Relaxed crystal structures

Ca2MnAs2 (Ibam), relaxed in r2SCAN+rVV10:
{"group": "Ibam", "cell": {"a": 6.545, "b": 12.125, "c": 5.978}, "sites": [["Ca", "8j", 0.1805, 0.3581, 0], ["Mn", "4a", 0, 0, 0.25], ["As", "8j", 0.2259, 0.1151, 0]]}

Na2MnS2 (Ibam), relaxed in r2SCAN+rVV10:
{"group": "Ibam", "cell": {"a": 6.505, "b": 11.167, "c": 5.724}, "sites": [["Na", "8j", 0.1468, 0.3561, 0], ["Mn", "4a", 0, 0, 0.25], ["S", "8j", 0.2192, 0.1123, 0]]}
